Relaxed structures from a DFT study of these cases:
- an O vacancy with 2 N in place of 2 O beside it near the interface of amorphous HfO2 on amorphous InGaZn4O7
- an O vacancy near the interface of amorphous HfO2 on amorphous InGaZn4O7

They can include metastable forms and reference structures, such as a clean host or a free molecule. Learned potentials proposed many of the starting structures, and made any amorphous part.

A periodic cell (Ga11Hf40In11N2O154Zn44, charge +3, net moment 1 μB), relaxed in HSE06:
262
Lattice="11 0 0 0 11 0 0 0 26.5684" pbc="T T T"
O 4.306 8.569 0.165
O 10.884 7.129 0.549
O 2.906 6.39 0.572
In 1.44 2.501 0.911
O 9.64 9.506 0.888
O 6.644 8.961 1.006
Zn 7.286 7.115 1.127
Zn 0.107 10.764 1.1
O 6.109 5.559 1.313
O 1.134 4.461 1.41
O 1.81 9.914 1.423
Zn 5.844 1.796 1.508
Zn 2.787 8.29 1.463
In 7.901 10.464 1.632
O 5.099 10.987 1.594
O 10.808 1.547 2.021
Zn 4.33 5.936 1.964
Zn 10.086 7.85 2.208
Zn 3.237 10.995 2.191
O 7.738 1.388 2.308
O 2.575 1.803 2.488
O 5.318 3.25 2.626
Zn 5.453 9.053 2.637
O 8.834 4.055 2.66
Zn 6.864 4.359 2.688
Ga 9.235 2.3 2.783
O 8.351 7.172 2.791
O 4.134 7.705 2.871
Zn 1.364 5.074 3.192
O 3.343 5.322 3.579
O 0.013 6.393 3.647
O 6.99 9.879 3.623
Zn 0.904 1.74 3.743
In 3.656 3.146 3.771
O 10.199 9.059 3.914
O 3.921 10.413 3.995
In 8.98 5.61 4.123
Zn 5.696 0.132 4.414
O 1.631 3.437 4.406
O 9.874 1.745 4.499
Zn 8.158 8.593 4.502
O 7.052 4.747 4.627
Ga 3.531 6.918 4.6
O 2.094 8.204 4.553
Ga 0.313 7.82 4.773
Zn 10.068 10.814 4.753
O 4.93 1.934 5.022
O 1.194 0.165 5.06
Ga 2.649 9.88 5.141
Zn 6.309 3.208 5.402
O 8.211 7.056 5.676
O 4.99 7.23 5.667
O 9.963 4.804 5.846
Zn 0.948 4.534 5.91
Zn 9.484 2.914 6.098
Zn 6.461 5.993 6.078
O 8.831 10.201 6.117
O 2.313 5.908 6.263
O 5.923 10.699 6.403
Ga 1.095 1.176 6.642
O 10.996 7.743 6.567
O 7.687 2.211 6.713
Zn 5.325 8.815 6.717
Zn 4.594 1.18 6.771
O 5.295 4.308 6.848
O 3.217 9.286 6.822
O 0.38 2.819 6.907
Ga 7.624 0.293 6.956
O 2.773 0.916 7.332
In 9.392 6.384 7.313
Zn 10.117 9.347 7.409
Zn 3.633 5.061 7.45
Zn 1.895 7.432 7.53
O 0.037 0.084 7.684
O 7.575 5.312 7.95
In 6.556 3.408 8.297
O 6.327 8.119 8.322
Ga 2.569 10.217 8.36
O 5.113 1.833 8.56
Zn 0.608 3.703 8.71
O 10.6 5.365 8.716
O 7.628 0.005 8.764
O 3.457 6.662 8.821
O 9.364 8.159 8.812
O 1.391 8.84 8.82
O 2.581 3.915 8.864
Zn 3.191 2.098 9.206
Zn 4.603 8.122 9.327
Ga 0.155 0.668 9.431
Zn 5.741 0.245 9.473
O 4.154 10.001 9.46
In 6.657 6.197 9.564
O 1.985 0.501 9.725
O 10.812 2.373 9.843
In 7.711 9.117 9.842
O 5.286 4.638 10.085
O 7.316 2.832 10.189
In 3.272 5.313 10.399
Ga 10.098 5.705 10.415
In 10.947 8.705 10.379
O 10.037 10.63 10.401
Zn 8.169 1.129 10.64
O 6.015 7.756 10.795
O 8.274 5.928 10.912
Zn 5.503 2.876 11.117
O 6.752 10.787 11.114
O 3.898 1.683 11.169
O 0.253 6.86 11.234
In 3.253 10.635 11.295
Zn 8.232 3.958 11.488
O 8.82 8.705 11.62
O 10.161 4.288 11.657
Zn 10.741 2.357 11.775
O 1.511 9.61 11.781
O 2.277 4.383 11.95
O 3.639 6.735 12.123
Zn 9.359 10.494 12.324
Zn 2.643 2.537 12.374
Ga 5.165 7.721 12.407
N 9.014 1.507 12.467
Zn 8.309 7.135 12.602
Zn 2.09 7.981 12.563
O 4.544 9.451 12.568
N 5.941 3.16 13.041
Zn 0.103 5.416 12.969
Zn 6.274 10.607 12.961
O 1.07 1.601 13.084
O 6.927 4.079 13.053
Zn 2.855 5.367 13.486
O 6.415 7.086 13.649
O 1.31 6.747 13.832
Zn 1.086 10.675 13.771
O 10.324 9.75 13.882
O 4.934 0.636 13.984
O 9.53 6.321 14.026
Ga 9.228 2.418 14.056
O 3.032 2.96 14.303
O 10.747 3.863 14.334
O 7.346 9.673 14.329
Zn 10.7 7.88 14.417
O 2.275 9.198 14.363
Zn 6.346 5.273 14.486
Zn 4.053 10.011 14.53
Hf 4.842 2.401 14.864
Hf 1.125 2.513 15.148
O 10.075 1.351 15.348
O 3.268 5.839 15.253
O 8.378 3.382 15.386
Hf 9.042 10.35 15.39
O 1.647 0.645 15.6
Hf 6.775 8.08 15.606
O 4.553 8.434 15.569
Hf 9.513 5.059 15.74
Hf 2.477 7.671 15.72
O 5.329 4.288 15.848
O 7.631 5.919 15.823
O 8.732 8.427 16.135
O 0.54 7.559 16.21
O 7.809 0.697 16.345
O 5.102 1.595 16.611
O 2.127 3.491 16.652
O 10.565 10.013 16.653
O 10.661 3.465 16.958
Hf 3.53 4.882 17.009
O 6.282 9.516 17.041
Hf 9.019 2.15 17.148
O 5.804 6.97 17.121
O 2.697 9.27 17.256
Hf 1.393 10.767 17.381
Hf 6.635 5.217 17.541
O 9.782 6.086 17.53
O 3.165 6.773 17.637
Hf 6.19 0.457 17.709
Hf 10.265 8.165 17.655
Hf 4.616 8.486 17.839
O 8.193 3.92 17.915
O 2.18 1.323 18.279
O 10.462 1.282 18.318
O 5.001 4.449 18.427
Hf 1.01 2.861 18.502
O 4.738 10.363 18.725
O 7.88 1.054 18.835
O 8.694 8.975 18.832
O 0.248 9.697 18.883
O 2.52 4.276 19.006
O 7.472 6.218 19.08
Hf 9.226 5.205 19.342
O 5.435 1.802 19.407
O 0.502 7.248 19.384
Hf 9.518 10.811 19.669
O 5.563 7.977 19.76
O 0.086 4.493 19.949
Hf 4.27 3.433 20.07
Hf 1.722 5.824 20.186
Hf 7.645 7.976 20.269
Hf 4.409 0.162 20.482
O 0.828 2.127 20.498
O 8.669 3.648 20.493
Hf 1.145 8.933 20.53
O 2.472 10.491 20.505
Hf 7.223 2.114 20.705
O 2.747 7.621 20.734
O 9.067 6.59 20.925
O 9.087 1.252 21.058
O 5.917 3.723 21.133
O 3.461 1.839 21.184
O 8.648 9.604 21.19
O 0.018 10.567 21.174
O 6.304 0.39 21.315
O 3.418 4.977 21.253
Hf 10.279 2.87 21.535
Hf 4.675 7.625 21.615
Hf 1.668 0.857 21.874
O 4.566 9.668 21.933
O 10.995 8.174 22.141
O 1.169 5.935 22.215
O 6.713 8.289 22.172
O 5.758 6.11 22.497
O 7.383 2.505 22.775
Hf 9.915 6.322 22.761
Hf 9.85 10.035 22.835
O 1.448 3.208 22.885
O 10.081 4.284 22.929
Hf 6.307 10.217 22.935
O 10.845 1.24 22.958
O 1.779 9.758 23.027
Hf 6.34 4.265 23.114
Hf 2.707 4.635 23.111
O 3.577 7.357 23.337
O 8.08 5.578 23.548
Hf 1.578 7.741 23.463
O 8.149 10.867 23.609
O 4.438 3.598 23.676
O 8.92 8.129 23.67
O 2.338 1.068 23.853
Hf 7.007 7.238 24.083
O 5.599 0.671 24.242
Hf 0.48 2.392 24.593
O 10.965 6.816 24.552
O 5.875 8.924 24.586
Hf 7.626 1.549 24.722
O 2.346 5.771 24.742
O 10.748 9.74 24.726
Zn 9.089 4.147 24.777
Hf 3.984 1.959 24.95
O 9.467 2.121 25.007
O 7.152 3.618 25.033
Hf 1.832 10.43 25.025
O 5.562 6.059 25.125
O 2.127 8.425 25.288
Hf 3.884 7.15 25.443
O 2.323 2.999 25.628
O 10.916 4.163 25.562
Hf 9.824 8.189 25.694
O 3.602 0.089 25.841
O 8.083 7.238 25.896
O 0.779 0.903 26.075
Hf 5.441 10.179 26.241
O 7.198 0.354 26.325
Zn 5.905 4.424 26.317
O 5.104 2.616 26.418
Hf 1.018 5.655 26.359

A periodic cell (Ga11Hf40In11N2O154Zn44, charge +2), relaxed in HSE06:
262
Lattice="11 0 0 0 11 0 0 0 26.5684" pbc="T T T"
O 2.986 6.433 0.565
O 10.97 7.113 0.556
In 1.496 2.573 0.813
O 6.789 8.955 0.873
O 9.725 9.493 0.923
Zn 0.107 10.844 1.029
Zn 7.357 7.094 1.094
O 1.902 10.016 1.102
Zn 2.865 8.377 1.247
O 6.172 5.547 1.299
Zn 5.897 1.786 1.429
O 1.332 4.516 1.422
O 5.181 10.964 1.478
In 7.98 10.497 1.575
Zn 4.396 5.966 1.915
O 10.865 1.604 1.99
Zn 3.312 0.066 2.052
Zn 10.17 7.9 2.209
O 7.797 1.429 2.264
O 2.607 1.851 2.427
Zn 5.549 9.164 2.438
O 5.338 3.249 2.545
O 8.882 4.104 2.647
Ga 9.29 2.346 2.741
Zn 6.899 4.336 2.675
O 4.207 7.844 2.696
O 8.423 7.213 2.78
Zn 1.466 5.187 3.189
O 3.438 5.474 3.608
O 7.043 9.927 3.553
Zn 0.964 1.828 3.712
In 3.709 3.191 3.726
O 0.094 6.479 3.677
O 10.261 9.133 3.944
O 3.914 10.551 3.924
In 9.023 5.655 4.109
Zn 5.718 0.155 4.379
O 1.713 3.53 4.381
Ga 3.687 7.183 4.393
Zn 8.188 8.614 4.407
O 9.939 1.841 4.468
O 7.068 4.814 4.585
O 2.177 8.324 4.567
Zn 10.107 10.908 4.736
Ga 0.398 7.906 4.814
O 4.972 2.047 5.039
O 1.249 0.294 5.12
Ga 2.708 10.023 5.152
Zn 6.315 3.339 5.501
O 5.021 7.433 5.589
O 8.207 7.134 5.665
O 9.991 4.901 5.846
Zn 0.989 4.611 5.884
Zn 6.446 6.145 5.946
Zn 9.539 2.994 6.078
O 8.914 10.41 6.167
O 5.979 10.768 6.338
O 2.178 5.919 6.6
O 0.005 7.89 6.59
Ga 1.168 1.29 6.708
O 7.765 2.337 6.75
Zn 4.644 1.21 6.767
Zn 5.251 8.918 6.84
O 3.32 9.583 6.84
Ga 7.615 0.425 6.947
O 0.418 2.927 6.904
O 5.454 4.595 6.904
In 9.442 6.511 7.296
Zn 10.191 9.537 7.404
O 2.836 1.111 7.463
Zn 3.727 5.226 7.513
O 0.151 0.24 7.837
Zn 1.637 7.27 7.938
O 7.832 5.367 8.122
O 5.34 1.97 8.435
In 6.706 3.562 8.374
O 6.22 8.144 8.393
Ga 2.62 10.337 8.438
Zn 0.826 3.965 8.588
O 10.921 5.723 8.704
O 7.532 0.072 8.758
O 9.364 8.367 8.757
O 2.771 3.995 8.893
O 1.425 8.972 8.943
O 3.503 6.708 9.09
Zn 3.398 2.202 9.197
O 4.213 10.184 9.525
Ga 0.269 0.967 9.554
In 6.762 6.328 9.605
Zn 5.675 0.528 9.721
Zn 4.511 8.243 9.734
In 7.59 9.166 9.691
O 0.011 2.721 9.835
O 2.06 0.644 9.882
O 5.581 4.626 9.993
Zn 8.356 1.123 10.277
O 7.662 2.896 10.449
Ga 10.314 5.957 10.409
In 10.799 9.095 10.417
O 9.98 0.089 10.504
In 3.569 5.204 10.515
O 8.474 5.963 10.882
O 6.142 7.821 10.947
O 4.323 1.802 10.952
O 0.344 7.237 11.191
Zn 5.828 3.129 11.316
O 6.951 10.987 11.275
O 8.839 8.725 11.37
In 3.19 10.651 11.43
Zn 0.732 3.13 11.563
Zn 8.637 4.089 11.662
O 10.543 4.64 11.732
O 3.737 8.594 11.746
O 2.421 4.16 11.894
O 1.277 9.854 11.943
Zn 1.922 7.994 12.103
Zn 3.191 2.382 12.45
O 4.453 5.867 12.428
Zn 8.321 7.198 12.453
Zn 8.461 10.17 12.5
Ga 5.082 7.608 12.59
Zn 6.088 0.396 13.004
O 1.134 1.839 12.977
Zn 0.193 5.725 13.205
O 4.093 0.415 13.255
N 5.698 3.281 13.271
O 6.659 7.075 13.515
O 8.361 4.277 13.619
Zn 3.101 5.146 13.629
O 1.768 6.799 13.596
Zn 0.794 10.881 13.591
Zn 6.41 5.081 13.704
O 9.965 10.115 13.809
N 6.497 2.149 13.862
O 9.626 6.742 13.931
O 7.211 10.143 14.047
O 3.001 3.129 14.329
O 4.525 8.256 14.536
Ga 8.13 2.696 14.578
Zn 10.344 8.372 14.708
O 10.893 4.331 14.766
Zn 3.948 10.183 14.788
Hf 1.073 2.696 14.911
O 2.009 9.644 14.851
Hf 4.75 2.355 14.982
O 9.419 1.61 15.314
Hf 9.265 5.369 15.445
Hf 2.457 7.648 15.366
Hf 8.683 10.472 15.417
Hf 6.445 7.782 15.542
O 1.003 0.877 15.563
O 3.109 5.744 15.579
O 7.242 5.864 15.67
O 8.33 8.45 15.815
O 4.628 0.633 16.082
O 0.569 7.512 16.059
O 8.151 3.689 16.24
O 5.078 3.784 16.251
O 7.418 0.682 16.475
O 10.366 9.732 16.455
O 1.853 3.32 16.734
O 5.839 9.181 16.937
Hf 1.339 10.372 16.875
O 5.38 6.655 17.021
O 2.857 8.798 17.113
Hf 3.337 4.689 17.267
O 9.683 6.006 17.325
Hf 8.757 2.047 17.482
Hf 6.57 4.858 17.453
Hf 5.817 0.139 17.656
Hf 10.377 7.914 17.71
O 2.094 0.762 18.032
O 10.313 0.914 18.138
O 10.221 3.425 18.211
Hf 4.446 8.01 18.18
O 3.013 6.331 18.414
Hf 1 2.327 18.451
O 7.597 3.344 18.634
O 4.922 4.401 18.593
O 0.416 9.525 18.67
O 7.544 6.015 18.836
O 8.818 8.749 18.805
O 7.704 0.646 18.878
O 4.731 9.95 18.937
O 2.371 3.867 19.125
O 5.159 1.559 19.16
Hf 9.213 4.886 19.318
O 0.493 7.104 19.308
Hf 9.481 10.646 19.608
O 5.61 7.571 19.818
Hf 4.237 3.262 20.119
Hf 1.847 5.71 20.136
Hf 7.687 7.748 20.205
O 0.831 1.965 20.434
Hf 1.157 8.835 20.435
Hf 7.317 2.087 20.541
Hf 4.436 0.021 20.567
O 10.972 4.728 20.59
O 2.494 10.352 20.635
O 9.188 1.31 20.771
O 9.048 6.477 20.836
O 2.77 7.575 20.776
O 8.666 3.76 20.876
O 5.92 3.52 21.108
O 10.94 10.382 21.075
O 3.479 4.884 21.247
O 8.416 9.607 21.193
O 6.29 0.486 21.324
O 3.465 1.69 21.254
Hf 10.355 2.809 21.562
Hf 4.745 7.469 21.698
Hf 1.686 0.741 21.923
O 4.797 9.518 21.905
O 0.014 7.982 22.049
O 6.811 8.016 22.1
O 1.379 5.873 22.319
Hf 10.166 5.958 22.482
O 5.75 5.949 22.605
O 7.548 2.394 22.719
Hf 6.712 10.041 22.678
O 1.575 3.066 22.771
O 10.867 1.16 22.917
Hf 10.017 9.881 22.913
Hf 6.518 4.126 23.014
Hf 2.813 4.497 23.14
O 1.549 9.729 23.072
O 10.312 4.004 23.203
O 8.276 5.517 23.393
O 3.634 7.444 23.388
Hf 1.596 7.67 23.452
O 8.366 10.891 23.545
O 4.588 3.498 23.608
O 8.937 8.258 23.739
O 2.396 0.943 23.855
Hf 7.167 7.118 24.081
O 5.754 0.58 24.206
O 6.182 8.921 24.444
Hf 0.505 2.419 24.524
O 10.972 6.728 24.47
Hf 7.736 1.503 24.635
O 2.447 5.705 24.738
Hf 4.104 1.863 24.846
O 10.767 9.756 24.847
Zn 9.167 4.146 24.912
O 7.238 3.61 24.975
O 9.545 2.099 25.068
O 5.666 6.093 25.198
Hf 1.878 10.393 25.15
O 2.101 8.345 25.305
Hf 3.962 7.101 25.405
O 2.414 2.992 25.459
O 0.009 4.102 25.733
Hf 9.89 8.115 25.669
O 3.726 0.049 25.778
O 8.222 7.032 25.89
Hf 5.614 10.176 26.017
O 0.844 0.959 26.057
O 7.318 0.362 26.289
O 5.154 2.599 26.346
Zn 5.958 4.397 26.271
Hf 1.111 5.672 26.346
O 4.427 8.6 26.556

A periodic cell (Ga11Hf40In11N2O154Zn44, charge +1, net moment 1 μB), relaxed in HSE06:
262
Lattice="11 0 0 0 11 0 0 0 26.5684" pbc="T T T"
O 4.342 8.552 0.142
O 10.926 7.061 0.487
O 2.936 6.423 0.62
O 9.695 9.427 0.819
In 1.411 2.453 0.852
O 6.699 8.884 0.933
Zn 7.3 7.03 1.034
Zn 0.137 10.722 1.017
O 6.131 5.466 1.296
Zn 5.882 1.713 1.407
O 1.27 4.425 1.433
Zn 2.807 8.291 1.422
O 1.81 9.883 1.508
In 7.952 10.4 1.533
O 5.124 10.912 1.486
O 10.826 1.497 2.011
Zn 4.381 5.965 1.967
Zn 3.278 0.002 2.118
Zn 10.146 7.845 2.131
O 7.775 1.322 2.24
O 2.563 1.781 2.467
Zn 5.467 9.085 2.527
O 5.345 3.097 2.611
O 8.844 3.997 2.631
Zn 6.851 4.245 2.674
O 8.411 7.136 2.724
Ga 9.253 2.236 2.756
O 4.147 7.739 2.882
Zn 1.446 5.099 3.181
O 3.422 5.336 3.609
O 0.096 6.456 3.612
O 7.025 9.867 3.564
Zn 0.929 1.725 3.74
In 3.682 3.105 3.745
O 10.196 9.104 3.901
In 9.007 5.575 4.035
O 3.979 10.524 3.955
Zn 5.773 0.178 4.389
O 1.661 3.441 4.38
Zn 8.181 8.534 4.35
O 9.879 1.738 4.5
O 7.054 4.69 4.598
Ga 3.51 6.978 4.601
Ga 0.356 7.9 4.741
O 2.143 8.334 4.69
Zn 10.064 10.817 4.84
O 4.92 2.005 5.138
O 1.254 0.271 5.206
Ga 2.736 10.029 5.154
Zn 6.29 3.263 5.61
O 8.148 7.038 5.6
O 4.951 7.326 5.68
O 9.988 4.839 5.767
Zn 1.015 4.562 5.859
Zn 6.401 6.065 5.865
Zn 9.518 2.94 6.085
O 2.341 5.95 6.23
O 8.981 10.214 6.31
O 6.099 10.763 6.334
O 10.95 7.78 6.512
Zn 5.399 8.925 6.673
Zn 4.593 1.04 6.811
Ga 1.099 1.293 6.783
O 7.794 2.248 6.842
O 3.533 9.848 6.823
O 0.383 2.955 6.918
Ga 7.734 0.32 7.049
O 5.526 4.567 7.02
In 9.391 6.398 7.188
Zn 3.755 5.261 7.437
O 2.755 1.21 7.608
Zn 10.39 9.392 7.58
Zn 1.567 7.167 7.729
O 10.943 0.323 7.835
O 7.939 5.201 8.259
O 6.333 8.101 8.261
O 5.276 1.944 8.482
In 6.782 3.425 8.502
Ga 2.667 10.403 8.458
O 10.992 5.821 8.578
O 1.389 8.993 8.586
Zn 0.615 3.97 8.653
O 2.601 4.158 8.759
O 3.335 6.859 8.822
O 9.403 8.002 8.83
O 7.546 10.934 8.845
Zn 3.385 2.429 9.104
Zn 4.567 8.268 9.305
In 6.659 6.278 9.481
Zn 5.836 0.445 9.571
Ga 0.101 0.917 9.584
In 7.809 9.061 9.637
O 4.194 10.154 9.584
O 1.829 0.281 9.949
O 10.931 2.661 9.871
O 5.179 4.888 10.031
Ga 10.107 6.483 10.123
In 3.13 5.475 10.377
O 7.291 3.172 10.607
In 0.771 9.32 10.582
O 10.178 10.669 10.566
O 5.882 7.811 10.724
O 8.297 6.385 10.86
O 3.78 2.166 10.985
O 0.295 7.437 11.168
O 10.34 4.958 11.341
Zn 5.278 3.53 11.379
O 5.894 0.351 11.514
In 3.722 0.035 11.586
Zn 0.307 3.343 11.618
Zn 8.499 4.396 11.566
O 8.059 9.253 11.694
O 2.06 4.491 11.884
Zn 6.931 1.889 12.175
O 3.686 6.565 12.164
O 1.954 9.928 12.203
Zn 9.281 10.776 12.248
Ga 5.248 7.466 12.383
Zn 2.639 2.573 12.469
Zn 8.27 7.485 12.531
Zn 6.485 9.971 12.704
Zn 0.212 6.033 12.766
Zn 2.737 8.294 12.792
O 4.589 9.168 12.863
O 0.765 2.06 13
N 5.729 3.19 13.249
N 8.404 1.241 13.261
O 6.477 6.774 13.539
O 3.646 0.777 13.595
O 8.531 4.249 13.569
Zn 2.764 5.308 13.574
O 9.694 7.038 13.734
Zn 1.209 0.032 13.786
O 1.619 7.189 13.805
O 10.274 10.046 13.797
Zn 6.642 4.777 13.964
O 2.864 3.271 14.31
Zn 0.143 8.389 14.308
O 7.178 9.295 14.357
Ga 8.446 2.665 14.544
O 0.131 4.773 14.484
Hf 4.612 2.349 14.728
Zn 4.033 10.136 14.817
Hf 0.853 2.897 14.973
O 1.996 9.544 15.108
Hf 8.882 9.893 15.304
O 3.106 5.749 15.383
Hf 9.647 5.839 15.4
O 1.121 0.964 15.528
O 7.52 5.617 15.649
Hf 6.63 7.602 15.592
O 4.407 8.305 15.625
O 9.924 2.643 15.695
O 5.095 0.651 15.862
Hf 2.386 7.567 15.897
O 8.659 7.918 16.031
O 7.411 2.96 16.102
O 4.892 3.812 16.125
O 0.338 7.164 16.057
O 8.065 0.376 16.287
O 10.509 9.574 16.438
O 1.664 3.496 16.761
O 5.618 6.552 17.009
O 6.38 9.117 17.039
Hf 1.282 10.556 17.025
Hf 3.299 4.71 17.099
Hf 6.513 4.677 17.322
Hf 6.209 0.073 17.41
Hf 8.853 2.113 17.428
O 9.697 5.864 17.49
O 2.594 9 17.511
Hf 10.269 7.877 17.703
O 3.046 6.603 17.754
Hf 4.567 8.181 17.873
O 10.492 0.898 18.038
O 2.207 0.967 18.08
Hf 0.992 2.444 18.489
O 10.151 3.372 18.464
O 4.835 4.427 18.502
O 7.638 3.416 18.588
O 4.818 10.14 18.596
O 7.762 0.705 18.723
O 8.708 8.748 18.72
O 0.203 9.544 18.745
O 7.439 6.008 18.868
O 2.312 4.047 19.131
O 5.308 1.694 19.196
O 0.536 7.095 19.284
Hf 9.065 4.924 19.363
Hf 9.505 10.611 19.54
O 5.492 7.687 19.695
Hf 4.218 3.323 20.055
Hf 7.593 7.748 20.115
Hf 4.408 0.059 20.305
Hf 1.679 5.697 20.273
Hf 1.169 8.848 20.374
O 2.467 10.386 20.423
O 0.829 2.083 20.481
Hf 7.212 2.052 20.458
O 9.124 1.289 20.687
O 10.84 4.786 20.691
O 2.7 7.527 20.751
O 8.939 6.506 20.879
O 8.49 3.759 20.972
O 3.434 1.683 21.11
O 5.863 3.504 21.105
O 8.543 9.504 21.062
O 10.962 10.424 21.094
O 6.248 0.376 21.208
O 3.535 5.03 21.18
Hf 10.232 2.799 21.526
Hf 4.67 7.424 21.571
Hf 1.68 0.723 21.814
O 4.603 9.518 21.762
O 0.014 7.986 21.995
O 6.687 8.119 22.066
O 1.345 5.871 22.342
O 5.796 5.931 22.535
Hf 10.088 5.973 22.521
O 7.449 2.239 22.706
Hf 9.798 9.732 22.724
O 10.919 1.285 22.841
Hf 6.323 10.104 22.768
O 1.765 9.701 22.928
O 1.787 3.268 22.962
Hf 6.596 4.067 22.96
Hf 3.018 4.696 23.139
O 10.303 3.97 23.192
O 3.587 7.199 23.313
O 8.228 5.434 23.448
Hf 1.576 7.692 23.392
O 8.187 10.705 23.501
O 8.927 8.026 23.584
O 4.652 3.503 23.662
O 2.367 0.99 23.766
Hf 7.055 7.083 23.968
O 5.63 0.492 24.185
O 10.993 6.683 24.448
Hf 0.564 2.456 24.461
O 5.913 8.799 24.48
Hf 7.737 1.409 24.61
O 10.774 9.6 24.607
Hf 4.032 1.887 24.86
Zn 9.154 4.043 24.904
O 2.48 5.641 24.853
Hf 1.833 10.396 24.938
O 9.542 1.993 24.975
O 7.24 3.512 24.962
O 5.602 6.05 25.174
O 2.167 8.386 25.215
Hf 3.922 7.12 25.434
O 2.394 2.867 25.622
Hf 9.862 8.044 25.575
O 10.969 4.037 25.74
O 3.622 0.004 25.754
O 8.134 7.087 25.819
O 0.8 0.827 26.009
Hf 5.487 10.113 26.089
O 7.244 0.259 26.249
Zn 5.928 4.354 26.208
O 5.159 2.535 26.341
Hf 1.094 5.59 26.369
